Relaxed structures from a DFT study of Se on Ge's site at the I3 (T2) stacking fault on (0001) in Ge (P63/mmc)

They can include metastable forms, forms that only their symmetry keeps from distorting, and reference structures, such as a clean host or a free molecule. Many lattices were held, and may come from another functional. Learned potentials proposed many of the starting structures, and made any amorphous part.

A periodic cell with the fault and a point defect at one site (191 Ge and 1 Se atoms), relaxed in r2SCAN:
192
Lattice="11.9986 -6.9274 0 0 13.8548 0 0 0 26.3789" pbc="T T T"
Ge 11.997 -6.926 0.019
Ge 5.995 -3.462 0.019
Ge 9.998 -3.461 0.019
Ge 3.997 0.001 0.019
Ge 7.997 0.001 0.019
Ge 11.996 -0.001 0.019
Ge 1.998 3.465 0.019
Ge 5.997 3.465 0.019
Ge 9.995 3.466 0.02
Ge 3.998 6.929 0.019
Ge 7.998 6.926 0.02
Ge 2 10.393 0.02
Ge 5.996 -3.461 2.486
Ge 9.999 -3.46 2.487
Ge -0.001 0.002 2.489
Ge 3.998 0.002 2.489
Ge 7.999 0.002 2.489
Ge 11.997 -0.001 2.486
Ge 1.999 3.465 2.489
Ge 5.998 3.466 2.489
Ge 9.996 3.467 2.487
Ge 3.999 6.93 2.489
Ge 7.999 6.927 2.487
Ge 2.001 10.393 2.487
Ge 9.996 -5.771 3.314
Ge 3.998 -2.308 3.319
Ge 7.997 -2.31 3.314
Ge 11.997 -2.308 3.319
Ge 1.999 1.156 3.319
Ge 5.997 1.156 3.318
Ge 9.999 1.157 3.314
Ge 3.998 4.619 3.318
Ge 7.997 4.619 3.32
Ge 11.996 4.618 3.314
Ge 1.996 8.084 3.314
Ge 6 8.085 3.314
Ge 9.995 -5.771 5.782
Ge 3.999 -2.308 5.79
Ge 8.001 -2.311 5.781
Ge 1.998 1.156 5.789
Ge 6.001 1.156 5.789
Ge 10.003 1.157 5.782
Ge -0.001 4.622 5.789
Ge 3.999 4.623 5.789
Ge 8 4.622 5.791
Ge 11.996 4.618 5.782
Ge 1.997 8.088 5.781
Ge 6.001 8.088 5.782
Ge 6.002 -3.46 6.617
Ge 9.999 -3.463 6.616
Ge 4.001 0.003 6.618
Ge 8.006 -0.001 6.607
Ge 2.001 3.467 6.617
Ge 6 3.467 6.618
Ge 10.001 3.464 6.617
Ge 0.002 6.932 6.617
Ge 4 6.938 6.607
Ge 7.999 6.933 6.617
Ge 11.994 6.927 6.609
Ge 1.998 10.394 6.617
Ge 6.001 -3.465 9.092
Ge 9.995 -3.463 9.092
Ge 4 -0.008 9.094
Ge 8.007 -0.004 9.083
Ge 11.997 0.006 9.092
Ge 1.991 3.472 9.094
Ge 6.008 3.471 9.094
Ge 10.002 3.464 9.093
Ge 3.998 6.94 9.083
Ge 7.999 6.933 9.093
Ge 11.991 6.925 9.086
Ge 1.996 10.391 9.092
Ge 9.999 -5.77 9.926
Ge 7.996 -2.308 9.924
Ge 11.99 -2.303 9.92
Ge 1.994 1.154 9.896
Ge 6.006 1.152 9.897
Ge 9.995 1.157 9.926
Ge 3.999 4.628 9.896
Ge 8.006 4.625 9.92
Ge 1.997 8.082 9.924
Ge 5.998 8.081 9.926
Ge 0.001 11.548 9.926
Ge 3.998 11.538 9.921
Ge 1.871 1.082 12.33
Ge 6.122 1.081 12.329
Ge 3.995 4.765 12.329
Ge 8.003 -2.317 12.375
Ge 11.99 -2.303 12.372
Ge 10.003 1.155 12.378
Ge 8.004 4.623 12.371
Ge 11.993 4.613 12.377
Ge 1.993 8.093 12.375
Ge 6.001 8.089 12.378
Ge 9.99 8.083 12.377
Ge 3.999 11.539 12.372
Ge 7.999 -4.617 13.215
Ge 11.971 -4.606 13.22
Ge 6.003 -1.183 13.219
Ge 9.989 -1.151 13.208
Se 3.994 2.308 13.219
Ge 8.021 2.322 13.218
Ge 1.975 5.794 13.218
Ge 6.019 5.789 13.218
Ge 10.003 5.778 13.209
Ge -0.001 9.239 13.215
Ge 3.996 9.229 13.208
Ge 1.995 12.674 13.22
Ge 7.997 -4.618 15.69
Ge 11.988 -4.616 15.692
Ge 5.999 -1.161 15.691
Ge 9.993 -1.154 15.685
Ge 8.003 2.311 15.691
Ge 11.996 2.311 15.69
Ge 1.992 5.779 15.691
Ge 6.001 5.779 15.691
Ge 9.997 5.774 15.685
Ge 3.996 9.235 15.685
Ge 1.994 12.693 15.692
Ge 3.992 2.307 15.89
Ge 8.001 -2.311 16.52
Ge 11.993 -2.306 16.516
Ge 1.969 1.139 16.537
Ge 6.022 1.14 16.534
Ge 10.001 1.153 16.518
Ge 3.997 4.649 16.534
Ge 7.999 4.621 16.517
Ge 11.991 4.616 16.52
Ge 1.997 8.088 16.519
Ge 5.997 8.088 16.518
Ge 9.992 8.08 16.52
Ge 3.998 11.543 16.517
Ge 7.998 -2.311 18.971
Ge 11.994 -2.308 18.969
Ge 1.985 1.148 18.984
Ge 6.005 1.15 18.982
Ge 9.997 1.152 18.97
Ge 3.996 4.63 18.981
Ge 7.996 4.619 18.969
Ge 11.991 4.619 18.972
Ge 1.995 8.085 18.97
Ge 5.994 8.085 18.97
Ge 9.993 8.079 18.972
Ge 3.996 11.545 18.969
Ge 5.997 -3.462 19.795
Ge 9.996 -3.465 19.794
Ge 3.997 0.001 19.791
Ge 8.007 -0.007 19.806
Ge 11.997 0.001 19.795
Ge 1.997 3.464 19.791
Ge 5.996 3.464 19.792
Ge 9.995 3.462 19.794
Ge 3.995 6.941 19.806
Ge 7.993 6.929 19.794
Ge 11.984 6.922 19.81
Ge 1.995 10.393 19.794
Ge 5.997 -3.462 22.268
Ge 9.997 -3.463 22.267
Ge 3.997 0.001 22.265
Ge 8.002 -0.002 22.275
Ge 11.997 0.001 22.268
Ge 1.998 3.464 22.265
Ge 5.996 3.464 22.266
Ge 9.996 3.464 22.267
Ge 3.997 6.934 22.275
Ge 7.996 6.928 22.267
Ge 11.991 6.925 22.277
Ge 1.997 10.393 22.267
Ge 3.996 -2.308 23.095
Ge 7.997 -2.311 23.101
Ge 11.996 -2.309 23.095
Ge 1.995 1.154 23.097
Ge 5.997 1.154 23.096
Ge 9.998 1.155 23.1
Ge 3.996 4.62 23.096
Ge 7.995 4.619 23.096
Ge 11.994 4.616 23.101
Ge 1.995 8.084 23.101
Ge 5.997 8.084 23.101
Ge 9.993 8.083 23.101
Ge 9.995 -5.772 25.571
Ge 3.996 -2.308 25.566
Ge 7.996 -2.31 25.571
Ge 11.996 -2.31 25.566
Ge 1.997 1.155 25.568
Ge 5.996 1.155 25.568
Ge 9.997 1.156 25.57
Ge 3.996 4.619 25.568
Ge 7.995 4.618 25.567
Ge 11.996 4.617 25.571
Ge 1.996 8.083 25.571
Ge 5.998 8.083 25.571

A periodic cell with the fault and a point defect at one site (191 Ge and 1 Se atoms), relaxed in r2SCAN:
192
Lattice="11.9986 -6.9274 0 0 13.8548 0 0 0 26.3789" pbc="T T T"
Ge 6.004 -3.465 0.021
Ge 10.002 -3.465 0.019
Ge 0.004 -0.001 0.022
Ge 4.003 -0.001 0.022
Ge 8.003 -0.002 0.021
Ge 2.003 3.462 0.022
Ge 6.003 3.462 0.019
Ge 10.002 3.463 0.022
Ge 0.004 6.926 0.021
Ge 4.003 6.927 0.021
Ge 8.003 6.926 0.022
Ge 2.003 10.39 0.019
Ge 6.005 -3.465 2.492
Ge 10.002 -3.464 2.491
Ge 0.005 -0.001 2.494
Ge 4.004 -0.001 2.494
Ge 8.004 -0.002 2.492
Ge 2.004 3.463 2.494
Ge 6.005 3.463 2.49
Ge 10.002 3.463 2.492
Ge 0.005 6.927 2.492
Ge 4.004 6.928 2.492
Ge 8.003 6.926 2.492
Ge 2.004 10.389 2.491
Ge 10.001 -5.773 3.32
Ge 8.002 -2.311 3.323
Ge 2.004 1.153 3.326
Ge 6.005 1.154 3.319
Ge 10.002 1.153 3.322
Ge 0.001 4.618 3.319
Ge 4.005 4.618 3.319
Ge 8.003 4.617 3.323
Ge 2.003 8.08 3.323
Ge 6.003 8.08 3.323
Ge 0.004 11.542 3.32
Ge 4.003 11.542 3.319
Ge 9.997 -5.772 5.788
Ge 8.001 -2.31 5.793
Ge 2.003 1.154 5.8
Ge 6.009 1.155 5.786
Ge 10.003 1.153 5.793
Ge -0.001 4.621 5.787
Ge 4.008 4.622 5.786
Ge 8.003 4.617 5.794
Ge 2.003 8.08 5.794
Ge 6.003 8.081 5.794
Ge 0.002 11.539 5.788
Ge 4.005 11.539 5.787
Ge 6.003 -3.466 6.625
Ge 10.003 -3.464 6.619
Ge 4.012 -0.005 6.612
Ge 8.005 0 6.623
Ge 2.005 3.473 6.612
Ge 6.003 3.463 6.618
Ge 10.003 3.461 6.625
Ge 0.004 6.927 6.625
Ge 4.005 6.928 6.624
Ge 8.002 6.927 6.625
Ge 11.995 6.923 6.613
Ge 2.004 10.39 6.619
Ge 9.995 -3.462 9.094
Ge 4.024 -0.015 9.085
Ge 8.005 -0.002 9.097
Ge 2.002 3.489 9.085
Ge 6.007 3.465 9.092
Ge 10 3.46 9.099
Ge 0.002 6.929 9.098
Ge 4.004 6.929 9.098
Ge 7.999 6.925 9.099
Ge 11.981 6.914 9.086
Ge 2.002 10.382 9.094
Ge 6.004 10.387 9.098
Ge 2.003 1.154 9.796
Ge 9.996 -5.769 9.923
Ge 7.998 -2.309 9.931
Ge 11.991 -2.309 9.923
Ge 6.007 1.158 9.921
Ge 10 1.152 9.932
Ge 4.01 4.618 9.922
Ge 8.003 4.617 9.932
Ge 2.002 8.076 9.932
Ge 6.001 8.08 9.932
Ge 0.005 11.536 9.923
Ge 3.998 11.535 9.923
Ge 8.011 -2.315 12.386
Ge 11.997 -2.278 12.374
Ge 6.028 1.141 12.373
Se 2.005 1.157 12.394
Ge 10 1.152 12.385
Ge 4.005 4.645 12.374
Ge 7.994 4.613 12.386
Ge 11.978 4.601 12.375
Ge 2.003 8.09 12.386
Ge 6.001 8.08 12.385
Ge 9.977 8.068 12.375
Ge 4.028 11.524 12.375
Ge 6.01 -1.161 13.219
Ge 9.997 -1.15 13.218
Ge 8.006 2.307 13.217
Ge 2.003 5.78 13.22
Ge 6.003 5.776 13.218
Ge 9.994 5.767 13.221
Ge -0.001 9.231 13.216
Ge 4.006 9.228 13.219
Ge 7.998 9.234 13.215
Ge 11.853 -4.53 13.28
Ge 4.15 2.392 13.278
Ge 2.005 12.525 13.279
Ge 8.003 -4.621 15.689
Ge 11.975 -4.605 15.717
Ge 6.005 -1.158 15.696
Ge 10.001 -1.156 15.69
Ge 4.024 2.321 15.716
Ge 7.999 2.305 15.689
Ge 2.002 5.776 15.696
Ge 5.999 5.771 15.69
Ge 9.997 5.769 15.697
Ge 0.002 9.238 15.689
Ge 4.001 9.236 15.69
Ge 2.002 12.669 15.716
Ge 4.013 -2.316 16.528
Ge 8.006 -2.314 16.517
Ge 6.011 1.147 16.528
Ge 2.001 1.152 16.496
Ge 10.001 1.154 16.514
Ge 0.003 4.63 16.528
Ge 4.001 4.629 16.528
Ge 7.996 4.614 16.517
Ge 11.99 4.612 16.529
Ge 2.002 8.087 16.517
Ge 6.002 8.081 16.514
Ge 9.991 8.074 16.529
Ge 4.004 -2.311 18.978
Ge 8 -2.312 18.971
Ge 6 1.149 18.979
Ge 1.999 1.152 18.962
Ge 9.999 1.152 18.968
Ge 0.002 4.62 18.979
Ge 3.997 4.618 18.979
Ge 7.998 4.615 18.97
Ge 11.995 4.616 18.979
Ge 2 8.08 18.971
Ge 6 8.08 18.968
Ge 9.997 8.076 18.979
Ge 10 -3.466 19.797
Ge 0.003 0 19.8
Ge 3.997 0 19.799
Ge 8.003 -0.002 19.799
Ge 2 3.458 19.799
Ge 6 3.462 19.798
Ge 9.997 3.459 19.8
Ge 0 6.93 19.8
Ge 4.002 6.929 19.799
Ge 7.997 6.924 19.8
Ge 2.001 10.39 19.797
Ge 6.003 10.387 19.8
Ge 6.002 -3.466 22.271
Ge 10.001 -3.465 22.271
Ge 0.002 -0.001 22.271
Ge 4.001 -0.001 22.27
Ge 8.002 -0.001 22.271
Ge 2.002 3.462 22.27
Ge 6.001 3.462 22.271
Ge 10 3.461 22.271
Ge 0.001 6.927 22.271
Ge 4.003 6.927 22.271
Ge 8 6.926 22.271
Ge 2.002 10.39 22.271
Ge 4.002 -2.311 23.1
Ge 8 -2.311 23.099
Ge 2.001 1.152 23.1
Ge 6.001 1.152 23.1
Ge 10 1.152 23.103
Ge 0.002 4.617 23.1
Ge 4 4.617 23.1
Ge 8 4.616 23.1
Ge 2.001 8.08 23.099
Ge 6.001 8.08 23.102
Ge 9.999 8.08 23.1
Ge 0 11.543 23.1
Ge 10.002 -5.775 25.57
Ge 4.002 -2.311 25.57
Ge 8.002 -2.311 25.569
Ge 2.003 1.153 25.571
Ge 6.002 1.152 25.57
Ge 10.001 1.153 25.572
Ge 0.003 4.616 25.57
Ge 4.002 4.617 25.57
Ge 8.001 4.616 25.569
Ge 2.002 8.08 25.569
Ge 6.002 8.08 25.572
Ge 0.002 11.544 25.57

A periodic cell with the fault and a point defect at one site (191 Ge and 1 Se atoms), relaxed in r2SCAN:
192
Lattice="11.9986 -6.9274 0 0 13.8548 0 0 0 26.3789" pbc="T T T"
Ge 5.998 -3.462 0.017
Ge 9.996 -3.461 0.014
Ge -0.001 0.002 0.02
Ge 3.998 0.002 0.019
Ge 7.999 0.002 0.017
Ge 11.996 0.002 0.017
Ge 1.999 3.465 0.02
Ge 5.999 3.466 0.014
Ge 9.997 3.465 0.016
Ge 3.998 6.93 0.016
Ge 7.996 6.93 0.017
Ge 1.998 10.392 0.013
Ge 6 -3.462 2.488
Ge 9.997 -3.461 2.483
Ge 0.001 0.004 2.492
Ge 3.997 0.004 2.492
Ge 8 0.001 2.488
Ge 11.997 0.004 2.488
Ge 1.999 3.463 2.492
Ge 6 3.467 2.483
Ge 9.996 3.465 2.487
Ge 3.998 6.931 2.487
Ge 7.997 6.929 2.487
Ge 1.999 10.392 2.483
Ge 9.995 -5.769 3.312
Ge 7.997 -2.307 3.32
Ge 11.994 -2.307 3.312
Ge 1.998 1.156 3.334
Ge 6 1.159 3.313
Ge 9.997 1.157 3.321
Ge 4.001 4.621 3.313
Ge 7.998 4.62 3.32
Ge 1.998 8.084 3.319
Ge 5.996 8.083 3.32
Ge -0.001 11.544 3.312
Ge 3.997 11.544 3.312
Ge 9.986 -5.765 5.781
Ge 7.995 -2.306 5.792
Ge 11.986 -2.302 5.781
Ge 1.997 1.156 5.817
Ge 6.008 1.162 5.781
Ge 9.996 1.155 5.793
Ge 4.008 4.624 5.781
Ge 8.002 4.622 5.792
Ge 1.999 8.078 5.792
Ge 5.996 8.083 5.793
Ge -0.001 11.534 5.78
Ge 3.998 11.534 5.781
Ge 5.999 -3.462 6.622
Ge 9.995 -3.461 6.619
Ge 4.023 -0.013 6.598
Ge 7.997 0.002 6.624
Ge 1.998 3.494 6.599
Ge 6.002 3.467 6.618
Ge 10 3.465 6.622
Ge -0.001 6.929 6.622
Ge 3.999 6.927 6.623
Ge 7.998 6.93 6.623
Ge 11.972 6.914 6.598
Ge 1.999 10.389 6.618
Ge 4.141 -0.085 9.034
Ge 1.995 3.636 9.034
Ge 11.846 6.84 9.031
Ge 9.99 -3.46 9.092
Ge 8.002 0.001 9.095
Ge 11.993 0.008 9.091
Ge 6.005 3.468 9.091
Ge 9.995 3.459 9.092
Ge 4.001 6.931 9.095
Ge 7.991 6.929 9.093
Ge 1.998 10.383 9.092
Ge 6.002 10.386 9.09
Ge 7.988 -2.305 9.924
Ge 11.973 -2.288 9.935
Se 1.995 1.155 9.92
Ge 6.022 1.166 9.935
Ge 9.998 1.155 9.924
Ge 4.02 4.635 9.935
Ge 8.005 4.624 9.923
Ge 11.993 4.59 9.935
Ge 1.997 8.072 9.923
Ge 5.998 8.085 9.924
Ge 9.97 8.092 9.936
Ge 4.003 11.516 9.934
Ge 4.008 -2.31 12.386
Ge 8.001 -2.31 12.378
Ge 6.004 1.151 12.387
Ge 10 1.156 12.377
Ge 0.003 4.627 12.387
Ge 3.997 4.626 12.387
Ge 7.997 4.617 12.377
Ge 11.991 4.618 12.387
Ge 2 8.086 12.377
Ge 6.001 8.082 12.378
Ge 9.994 8.077 12.387
Ge 2 1.155 12.518
Ge 7.996 -4.617 13.213
Ge 11.976 -4.604 13.227
Ge 6.004 -1.157 13.217
Ge 9.996 -1.152 13.211
Ge 4.021 2.322 13.228
Ge 8.002 2.309 13.211
Ge 2 5.78 13.217
Ge 6.001 5.775 13.211
Ge 9.993 5.77 13.217
Ge -0.001 9.234 13.212
Ge 4.001 9.234 13.211
Ge 2 12.674 13.226
Ge 11.988 -4.613 15.701
Ge 5.998 -1.154 15.695
Ge 9.998 -1.153 15.687
Ge 4.005 2.314 15.701
Ge 7.998 2.309 15.687
Ge 11.996 2.31 15.688
Ge 1.998 5.774 15.695
Ge 5.997 5.774 15.687
Ge 9.996 5.773 15.695
Ge 3.998 9.237 15.687
Ge 7.996 9.236 15.689
Ge 1.998 12.691 15.7
Ge 4.002 -2.311 16.521
Ge 8 -2.309 16.515
Ge 11.996 -2.303 16.522
Ge 1.998 1.155 16.508
Ge 6.003 1.154 16.522
Ge 9.998 1.156 16.513
Ge 3.999 4.624 16.522
Ge 7.996 4.618 16.515
Ge 11.993 4.616 16.522
Ge 1.999 8.085 16.515
Ge 5.998 8.083 16.513
Ge 9.992 8.081 16.522
Ge 3.999 -2.309 18.971
Ge 7.997 -2.309 18.967
Ge 11.997 -2.307 18.972
Ge 1.997 1.155 18.963
Ge 5.998 1.154 18.972
Ge 9.996 1.155 18.965
Ge 3.996 4.62 18.972
Ge 7.995 4.618 18.966
Ge 11.994 4.618 18.971
Ge 1.997 8.083 18.967
Ge 5.996 8.083 18.965
Ge 9.995 8.081 18.972
Ge 5.999 -3.464 19.794
Ge 9.997 -3.463 19.795
Ge -0.001 0.002 19.794
Ge 3.997 0.001 19.794
Ge 7.999 0.001 19.794
Ge 11.996 0.003 19.794
Ge 1.998 3.463 19.794
Ge 5.997 3.465 19.795
Ge 9.995 3.463 19.793
Ge 3.998 6.93 19.794
Ge 7.995 6.928 19.794
Ge 1.998 10.392 19.794
Ge 5.998 -3.463 22.267
Ge 9.997 -3.462 22.268
Ge -0.001 0.002 22.266
Ge 3.997 0.002 22.267
Ge 7.998 0.002 22.267
Ge 11.997 0.002 22.267
Ge 1.998 3.465 22.267
Ge 5.998 3.466 22.268
Ge 9.997 3.464 22.266
Ge 3.999 6.93 22.267
Ge 7.997 6.929 22.267
Ge 1.998 10.393 22.267
Ge 9.996 -5.772 23.096
Ge 3.998 -2.308 23.096
Ge 7.996 -2.308 23.096
Ge 11.997 -2.307 23.097
Ge 1.997 1.156 23.098
Ge 5.997 1.155 23.096
Ge 9.997 1.155 23.097
Ge 3.997 4.62 23.096
Ge 7.997 4.62 23.096
Ge 11.995 4.619 23.096
Ge 1.997 8.082 23.096
Ge 5.997 8.083 23.098
Ge 9.996 -5.772 25.566
Ge 3.997 -2.308 25.566
Ge 7.996 -2.308 25.566
Ge 11.997 -2.308 25.567
Ge 1.998 1.156 25.569
Ge 5.997 1.156 25.567
Ge 9.996 1.156 25.566
Ge 3.997 4.62 25.566
Ge 7.997 4.62 25.565
Ge 11.996 4.62 25.566
Ge 1.997 8.083 25.565
Ge 5.996 8.083 25.566

A periodic cell with the fault and a point defect at one site (191 Ge and 1 Se atoms), relaxed in r2SCAN:
192
Lattice="11.9986 -6.9274 0 0 13.8548 0 0 0 26.3789" pbc="T T T"
Ge 6.002 -3.465 0.021
Ge 10.002 -3.463 0.016
Ge 0.004 -0.001 0.026
Ge 4.005 -0.003 0.016
Ge 8.002 -0.001 0.019
Ge 2.002 3.466 0.016
Ge 6.003 3.463 0.021
Ge 9.999 3.461 0.016
Ge 0.003 6.926 0.021
Ge 4.003 6.926 0.019
Ge 7.999 6.924 0.016
Ge 2.005 10.388 0.016
Ge 6.003 -3.465 2.491
Ge 10.002 -3.457 2.483
Ge 0.004 0 2.499
Ge 4.01 -0.005 2.482
Ge 8.003 -0.001 2.489
Ge 2.003 3.471 2.482
Ge 6.004 3.463 2.491
Ge 9.996 3.458 2.483
Ge 0.004 6.927 2.492
Ge 4.003 6.927 2.489
Ge 7.995 6.923 2.482
Ge 2.009 10.386 2.483
Ge 9.991 -5.769 3.305
Ge 4.002 -2.311 3.317
Ge 8.002 -2.309 3.319
Ge 2.013 1.159 3.304
Ge 6.004 1.153 3.318
Ge 10.001 1.152 3.319
Ge 0.002 4.617 3.318
Ge 4.003 4.619 3.318
Ge 8.002 4.617 3.318
Ge 2.004 8.08 3.319
Ge 6.001 8.08 3.319
Ge 0.002 11.533 3.305
Ge 9.981 -5.76 5.774
Ge 4.006 -2.311 5.79
Ge 8 -2.307 5.789
Ge 2.028 1.169 5.771
Ge 6.007 1.155 5.789
Ge 10.002 1.151 5.79
Ge 0.004 4.622 5.79
Ge 4.006 4.621 5.789
Ge 8 4.616 5.79
Ge 2.005 8.078 5.79
Ge 6 8.082 5.79
Ge 0.004 11.521 5.774
Ge 0.008 0.003 6.45
Ge 6.006 -3.464 6.625
Ge 10.002 -3.458 6.621
Ge 4.01 -0.002 6.619
Ge 8.004 0 6.625
Ge 2.006 3.47 6.62
Ge 6.002 3.462 6.625
Ge 10 3.461 6.621
Ge 0.006 6.93 6.626
Ge 4.004 6.927 6.625
Ge 8 6.925 6.621
Ge 2.009 10.388 6.621
Ge 6.009 -3.467 9.1
Ge 9.995 -3.435 9.092
Se 0.006 0.003 9.102
Ge 4.027 -0.012 9.091
Ge 8 -0.001 9.097
Ge 9.98 3.448 9.093
Ge 2.006 3.49 9.092
Ge 5.995 3.46 9.1
Ge 0.004 6.934 9.101
Ge 4.002 6.926 9.097
Ge 7.978 6.915 9.093
Ge 2.024 10.371 9.092
Ge 4.009 -2.315 9.938
Ge 7.995 -2.301 9.935
Ge 9.999 1.148 9.933
Ge 6.009 1.155 9.933
Ge 0.002 4.625 9.938
Ge 4.007 4.624 9.933
Ge 7.994 4.613 9.939
Ge 2.006 8.072 9.935
Ge 5.996 8.083 9.932
Ge 9.874 -5.697 9.985
Ge 2.132 1.228 9.984
Ge 0.004 11.396 9.985
Ge 9.993 -5.769 12.417
Ge 4.009 -2.315 12.389
Ge 8.001 -2.311 12.386
Ge 2.007 1.157 12.417
Ge 5.999 1.152 12.385
Ge 10.001 1.156 12.385
Ge 0.001 4.627 12.39
Ge 3.999 4.616 12.385
Ge 7.992 4.612 12.39
Ge 2.001 8.082 12.386
Ge 6.003 8.081 12.385
Ge 0.001 11.536 12.416
Ge 7.991 -4.613 13.231
Ge 6.003 -1.154 13.218
Ge 9.996 -1.153 13.217
Ge 0 2.318 13.216
Ge 4.009 2.313 13.229
Ge 7.999 2.303 13.218
Ge 2.004 5.774 13.218
Ge 5.996 5.773 13.217
Ge 9.99 5.766 13.215
Ge 0.002 9.224 13.231
Ge 4.001 9.231 13.217
Ge 2.009 12.693 13.216
Ge 6.001 -1.154 15.696
Ge 9.997 -1.157 15.695
Ge 0 2.308 15.695
Ge 4.007 2.311 15.708
Ge 8 2.305 15.695
Ge 2.003 5.771 15.696
Ge 5.998 5.773 15.695
Ge 9.999 5.771 15.694
Ge 0 9.226 15.71
Ge 3.998 9.232 15.695
Ge 7.991 9.239 15.71
Ge 2 12.698 15.694
Ge 9.998 -5.773 16.519
Ge 4.002 -2.312 16.519
Ge 7.999 -2.306 16.528
Ge 9.997 1.149 16.527
Ge 2.002 1.154 16.519
Ge 6.005 1.153 16.528
Ge 0.001 4.619 16.519
Ge 4.003 4.62 16.528
Ge 7.999 4.616 16.518
Ge 2.004 8.077 16.528
Ge 5.995 8.079 16.528
Ge 0.001 11.542 16.52
Ge 10 -5.775 18.97
Ge 4.001 -2.311 18.97
Ge 8.002 -2.308 18.975
Ge 2.001 1.152 18.969
Ge 6.003 1.15 18.976
Ge 9.997 1.152 18.975
Ge 0.001 4.616 18.97
Ge 4 4.619 18.976
Ge 8.001 4.616 18.969
Ge 2.004 8.079 18.975
Ge 5.998 8.078 18.975
Ge 0.001 11.544 18.97
Ge 6.002 -3.465 19.794
Ge 10.001 -3.466 19.796
Ge 0.002 -0.001 19.796
Ge 4.001 -0.002 19.796
Ge 8.001 -0.002 19.805
Ge 2.001 3.461 19.796
Ge 6.001 3.462 19.795
Ge 10.001 3.463 19.795
Ge 0.002 6.926 19.794
Ge 4.001 6.926 19.805
Ge 8.002 6.926 19.795
Ge 2.002 10.39 19.796
Ge 6.002 -3.465 22.267
Ge 10.002 -3.466 22.269
Ge 0.003 -0.001 22.27
Ge 4.002 -0.001 22.269
Ge 8.002 -0.001 22.274
Ge 2.003 3.462 22.269
Ge 6.003 3.463 22.267
Ge 10.002 3.462 22.268
Ge 0.003 6.925 22.267
Ge 4.002 6.926 22.274
Ge 8.002 6.926 22.268
Ge 2.002 10.39 22.269
Ge 10.001 -5.775 23.1
Ge 4.002 -2.311 23.096
Ge 8 -2.312 23.099
Ge 2.002 1.152 23.1
Ge 6.001 1.154 23.099
Ge 10.002 1.152 23.098
Ge 0.002 4.617 23.096
Ge 4.002 4.616 23.099
Ge 8.001 4.616 23.096
Ge 2 8.08 23.098
Ge 6.002 8.081 23.098
Ge 0.002 11.544 23.1
Ge 10.001 -5.775 25.571
Ge 4.002 -2.312 25.567
Ge 7.999 -2.311 25.569
Ge 2.002 1.153 25.571
Ge 6.002 1.154 25.569
Ge 10.002 1.151 25.569
Ge 0.002 4.618 25.566
Ge 4.003 4.616 25.569
Ge 8 4.616 25.566
Ge 2.001 8.079 25.569
Ge 6.001 8.081 25.568
Ge 0.001 11.544 25.571
